Relaxed crystal structures

LaF (I4/mmm), relaxed in r2SCAN:
{"group": "I4/mmm", "cell": {"a": 3.726, "c": 24.241}, "sites": [["La", "4e", 0, 0, 0.0736], ["La", "4e", 0, 0, 0.3071], ["F", "4c", 0, 0.5, 0], ["F", "4e", 0, 0, 0.4158]]}

LaF (P-3m1), relaxed in r2SCAN:
{"group": "P-3m1", "cell": {"a": 3.973, "c": 7.219}, "sites": [["La", "2d", "1/3", "2/3", 0.2557], ["F", "2d", "1/3", "2/3", 0.8985]]}

LaF (P-3m1), no spin, relaxed in r2SCAN:
{"group": "P-3m1", "cell": {"a": 4.2, "c": 6.619}, "sites": [["La", "2d", "1/3", "2/3", 0.2269], ["F", "2d", "1/3", "2/3", 0.825]]}

LaF (P-3m1), relaxed in r2SCAN:
{"group": "P-3m1", "cell": {"a": 4.092, "c": 71.295}, "sites": [["La", "2d", "1/3", "2/3", 0.026], ["La", "2d", "2/3", "1/3", 0.0779], ["La", "2d", "1/3", "2/3", 0.1298], ["La", "2d", "2/3", "1/3", 0.1815], ["La", "2c", 0, 0, 0.2267], ["La", "2d", "1/3", "2/3", 0.268], ["La", "2c", 0, 0, 0.3099], ["La", "2d", "2/3", "1/3", 0.352], ["La", "2d", "1/3", "2/3", 0.3943], ["La", "2c", 0, 0, 0.4365], ["La", "2d", "2/3", "1/3", 0.4789], ["F", "2c", 0, 0, 0.026], ["F", "2c", 0, 0, 0.0779], ["F", "2c", 0, 0, 0.1298], ["F", "2c", 0, 0, 0.1837], ["F", "2d", "1/3", "2/3", 0.9916], ["F", "2d", "1/3", "2/3", 0.0603], ["F", "2d", "2/3", "1/3", 0.0435], ["F", "2d", "2/3", "1/3", 0.112], ["F", "2d", "1/3", "2/3", 0.0956], ["F", "2d", "1/3", "2/3", 0.1653], ["F", "2d", "2/3", "1/3", 0.1468]]}

LaF (P-3m1), relaxed in r2SCAN:
{"group": "P-3m1", "cell": {"a": 4.085, "c": 110.379}, "sites": [["La", "2d", "1/3", "2/3", 0.0168], ["La", "2d", "2/3", "1/3", 0.0503], ["La", "2d", "1/3", "2/3", 0.0839], ["La", "2d", "2/3", "1/3", 0.1175], ["La", "2d", "1/3", "2/3", 0.151], ["La", "2d", "2/3", "1/3", 0.1845], ["La", "2c", 0, 0, 0.2134], ["La", "2d", "1/3", "2/3", 0.241], ["La", "2d", "2/3", "1/3", 0.2684], ["La", "2c", 0, 0, 0.2957], ["La", "2d", "1/3", "2/3", 0.3228], ["La", "2d", "2/3", "1/3", 0.3499], ["La", "2c", 0, 0, 0.377], ["La", "2d", "1/3", "2/3", 0.4043], ["La", "2d", "2/3", "1/3", 0.4316], ["La", "2c", 0, 0, 0.459], ["La", "2d", "1/3", "2/3", 0.4863], ["F", "2c", 0, 0, 0.0168], ["F", "2c", 0, 0, 0.0503], ["F", "2c", 0, 0, 0.0839], ["F", "2c", 0, 0, 0.1175], ["F", "2c", 0, 0, 0.151], ["F", "2c", 0, 0, 0.1862], ["F", "2d", "1/3", "2/3", 0.9946], ["F", "2d", "1/3", "2/3", 0.039], ["F", "2d", "2/3", "1/3", 0.0281], ["F", "2d", "2/3", "1/3", 0.0725], ["F", "2d", "1/3", "2/3", 0.0617], ["F", "2d", "1/3", "2/3", 0.1061], ["F", "2d", "2/3", "1/3", 0.0952], ["F", "2d", "2/3", "1/3", 0.1396], ["F", "2d", "1/3", "2/3", 0.1289], ["F", "2d", "1/3", "2/3", 0.174], ["F", "2d", "2/3", "1/3", 0.162]]}

LaF (C2), relaxed in r2SCAN:
{"group": "C2", "cell": {"a": 12.574, "b": 7.267, "c": 37.045, "beta": 90.3}, "sites": [["La", "2a", 0, 0, 0], ["La", "4c", 0.0001, 0.9888, 0.1953], ["La", "4c", 0.002, 0.1552, 0.6287], ["La", "4c", 0.002, 0.6628, 0.3784], ["La", "4c", 0.0055, 0.3203, 0.0992], ["La", "4c", 0.0815, 0.4124, 0.7046], ["La", "4c", 0.0851, 0.4039, 0.4591], ["La", "4c", 0.0854, 0.9221, 0.4594], ["La", "4c", 0.0865, 0.8946, 0.7067], ["La", "4c", 0.1615, 0.4907, 0.8044], ["La", "4c", 0.1642, 0.6638, 0.5404], ["La", "4c", 0.1672, 0.1614, 0.2798], ["La", "4c", 0.1688, 0.6676, 0.2941], ["La", "4c", 0.1693, 0.8355, 0.099], ["La", "4c", 0.1703, 0.1647, 0.5467], ["La", "4c", 0.1701, 0.4893, 0], ["La", "4c", 0.1705, 0.4991, 0.1954], ["La", "4c", 0.1703, 0.8232, 0.9011], ["La", "4c", 0.2447, 0.413, 0.3724], ["La", "4c", 0.2468, 0.9326, 0.3732], ["F", "2a", 0, 0.6597, 0], ["F", "4c", 0.0014, 0.6595, 0.0904], ["F", "4c", 0.0026, 0.6584, 0.1831], ["F", "4c", 0.016, 0.9775, 0.8704], ["F", "4c", 0.0202, 0.3093, 0.167], ["F", "4c", 0.0289, 0.3294, 0.9657], ["F", "4c", 0.0381, 0.0199, 0.0644], ["F", "4c", 0.1483, 0.4733, 0.8703], ["F", "4c", 0.15, 0.869, 0.9658], ["F", "4c", 0.1625, 0.4236, 0.0645], ["F", "4c", 0.1636, 0.1601, 0.817], ["F", "4c", 0.1652, 0.1596, 0.91], ["F", "4c", 0.1668, 0.1596, 0.0097], ["F", "4c", 0.1683, 0.1596, 0.1162], ["F", "4c", 0.1694, 0.1597, 0.2099], ["F", "4c", 0.169, 0.8612, 0.1667], ["F", "4c", 0.1702, 0.5276, 0.1296], ["F", "4c", 0.1804, 0.7804, 0.0343], ["F", "4c", 0.1815, 0.808, 0.8334], ["F", "4c", 0.1978, 0.5352, 0.9356]]}

LaF (P-3), relaxed in r2SCAN:
{"group": "P-3", "cell": {"a": 7.273, "c": 33.666}, "sites": [["La", "6g", 0.663, 0.0059, 0.0546], ["La", "6g", 0.3406, -0.0071, 0.1615], ["La", "2d", "2/3", "1/3", 0.2658], ["La", "6g", 0.1989, 0.3205, 0.2717], ["La", "2c", 0, 0, 0.3662], ["La", "6g", 0.4798, 0.0057, 0.3603], ["La", "2d", "1/3", "2/3", 0.4496], ["La", "6g", 0.849, 0.6606, 0.4547], ["F", "6g", 0.3862, 0.0742, 0.0161], ["F", "6g", 0.0394, 0.3358, 0.0896], ["F", "2c", 0, 0, 0.0472], ["F", "2d", "1/3", "2/3", 0.0459], ["F", "2d", "2/3", "1/3", 0.0703], ["F", "6g", 0.9394, 0.617, 0.1275], ["F", "2c", 0, 0, 0.1577], ["F", "2d", "1/3", "2/3", 0.1389], ["F", "2d", "2/3", "1/3", 0.1851], ["F", "6g", 0.583, 0.8981, 0.1995]]}

LaF (P4/nmm), relaxed in r2SCAN:
{"group": "P4/nmm", "origin": 1, "cell": {"a": 4.02, "c": 6.118}, "sites": [["La", "2c", 0, 0.5, 0.2597], ["F", "2a", 0, 0, 0]]}

LaF (P63/mmc), relaxed in r2SCAN:
{"group": "P6_3/mmc", "cell": {"a": 4.009, "c": 5.671}, "sites": [["La", "2c", "1/3", "2/3", 0.25], ["F", "2a", 0, 0, 0]]}

LaF (P42/mmc), relaxed in r2SCAN:
{"group": "P4_2/mmc", "cell": {"a": 4.167, "c": 5.507}, "sites": [["La", "2c", 0, 0.5, 0], ["F", "2e", 0, 0, 0.25]]}

LaF (F-43m), relaxed in r2SCAN:
{"group": "F-43m", "cell": {"a": 5.826}, "sites": [["La", "4a", 0, 0, 0], ["F", "4c", 0.25, 0.25, 0.25]]}

LaF (P42/m), relaxed in r2SCAN:
{"group": "P4_2/m", "cell": {"a": 7.017, "c": 7.23}, "sites": [["La", "2e", 0, 0, 0.25], ["La", "2c", 0, 0.5, 0], ["La", "4j", 0.5143, 0.2421, 0], ["F", "8k", 0.2088, 0.2904, 0.1947]]}

LaF (I41/amd), relaxed in r2SCAN+rVV10:
{"group": "I4_1/amd", "origin": 1, "cell": {"a": 8.249, "c": 11.041}, "sites": [["La", "16h", 0, 0.2275, 0.88], ["F", "16g", 0.2602, 0.2602, 0]]}

LaF (P321), relaxed in r2SCAN:
{"group": "P321", "cell": {"a": 7.256, "c": 37.156}, "sites": [["La", "3e", 0.6596, 0, 0], ["La", "6g", 0.3434, 0.0082, 0.0988], ["La", "6g", 0.6672, -0.0047, 0.195], ["La", "2d", "2/3", "1/3", 0.279], ["La", "6g", 0.1485, 0.3242, 0.2933], ["La", "2c", 0, 0, 0.3791], ["La", "6g", 0.5087, -0.0021, 0.372], ["La", "2d", "2/3", "1/3", 0.4508], ["La", "6g", 0.1705, 0.345, 0.4616], ["F", "1a", 0, 0, 0], ["F", "2d", "2/3", "1/3", 0.0098], ["F", "6g", 0.059, 0.3602, 0.0341], ["F", "6g", 0.9263, 0.603, 0.0643], ["F", "2c", 0, 0, 0.09], ["F", "2d", "2/3", "1/3", 0.1159], ["F", "2d", "1/3", "2/3", 0.0899], ["F", "6g", 0.6643, 0.9641, 0.1294], ["F", "6g", 0.3682, 0.0348, 0.1662], ["F", "2c", 0, 0, 0.1827], ["F", "2d", "2/3", "1/3", 0.2093], ["F", "2d", "1/3", "2/3", 0.1837]]}

LaF (P-3m1), no spin, relaxed in r2SCAN:
{"group": "P-3m1", "cell": {"a": 4.081, "c": 108.671}, "sites": [["La", "2d", "1/3", "2/3", 0.0171], ["La", "2d", "2/3", "1/3", 0.0512], ["La", "2d", "1/3", "2/3", 0.0853], ["La", "2d", "2/3", "1/3", 0.1194], ["La", "2d", "1/3", "2/3", 0.1535], ["La", "2d", "2/3", "1/3", 0.1875], ["La", "2c", 0, 0, 0.2171], ["La", "2d", "1/3", "2/3", 0.2451], ["La", "2d", "2/3", "1/3", 0.2719], ["La", "2c", 0, 0, 0.2988], ["La", "2d", "1/3", "2/3", 0.3256], ["La", "2d", "2/3", "1/3", 0.3524], ["La", "2c", 0, 0, 0.3792], ["La", "2d", "1/3", "2/3", 0.406], ["La", "2d", "2/3", "1/3", 0.4328], ["La", "2c", 0, 0, 0.4597], ["La", "2d", "1/3", "2/3", 0.4866], ["F", "2c", 0, 0, 0.0171], ["F", "2c", 0, 0, 0.0512], ["F", "2c", 0, 0, 0.0853], ["F", "2c", 0, 0, 0.1194], ["F", "2c", 0, 0, 0.1535], ["F", "2c", 0, 0, 0.1893], ["F", "2d", "1/3", "2/3", 0.9945], ["F", "2d", "1/3", "2/3", 0.0396], ["F", "2d", "2/3", "1/3", 0.0286], ["F", "2d", "2/3", "1/3", 0.0737], ["F", "2d", "1/3", "2/3", 0.0627], ["F", "2d", "1/3", "2/3", 0.1079], ["F", "2d", "2/3", "1/3", 0.0968], ["F", "2d", "2/3", "1/3", 0.1418], ["F", "2d", "1/3", "2/3", 0.131], ["F", "2d", "1/3", "2/3", 0.1769], ["F", "2d", "2/3", "1/3", 0.1646]]}

LaF (P321), relaxed in r2SCAN+rVV10:
{"group": "P321", "cell": {"a": 7.19, "c": 36.769}, "sites": [["La", "3e", 0.6597, 0, 0], ["La", "6g", 0.3432, 0.0081, 0.0997], ["La", "6g", 0.6679, -0.0061, 0.1968], ["La", "2d", "2/3", "1/3", 0.2804], ["La", "6g", 0.1418, 0.3203, 0.296], ["La", "2c", 0, 0, 0.3846], ["La", "6g", 0.5334, 0.0102, 0.3712], ["La", "2d", "1/3", "2/3", 0.4473], ["La", "6g", 0.8192, 0.6484, 0.4618], ["F", "1a", 0, 0, 0], ["F", "2d", "2/3", "1/3", 0.0106], ["F", "6g", 0.0575, 0.3599, 0.0343], ["F", "6g", 0.9273, 0.6035, 0.0651], ["F", "2c", 0, 0, 0.0902], ["F", "2d", "2/3", "1/3", 0.1177], ["F", "2d", "1/3", "2/3", 0.0901], ["F", "6g", 0.6644, 0.9651, 0.1304], ["F", "6g", 0.3672, 0.0334, 0.168], ["F", "2c", 0, 0, 0.1826], ["F", "2d", "2/3", "1/3", 0.2105], ["F", "2d", "1/3", "2/3", 0.1844]]}

LaF (P21/c), relaxed in r2SCAN:
{"group": "P2_1/c", "cell": {"a": 48.299, "b": 3.988, "c": 7.515, "beta": 91.79}, "sites": [["La", "4e", 0.0274, 0.2466, 0.3807], ["La", "4e", 0.082, 0.7485, 0.6418], ["La", "4e", 0.1364, 0.2429, 0.9036], ["La", "4e", 0.19, 0.7417, 0.1635], ["La", "4e", 0.2461, 0.1168, 0.433], ["La", "4e", 0.3093, 0.5169, 0.6359], ["La", "4e", 0.3853, 0.0006, 0.7775], ["La", "4e", 0.4618, 0.5, 0.6883], ["F", "4e", 0.3052, 0.0143, 0.4574], ["F", "4e", 0.3334, 0.4993, 0.2948], ["F", "4e", 0.3603, 0, 0.1288], ["F", "4e", 0.3853, 0.5003, 0.957], ["F", "4e", 0.4119, 0, 0.1447], ["F", "4e", 0.4354, 0.5, 0.3214], ["F", "4e", 0.4618, 0, 0.5081], ["F", "4e", 0.4879, 0, 0.8336]]}
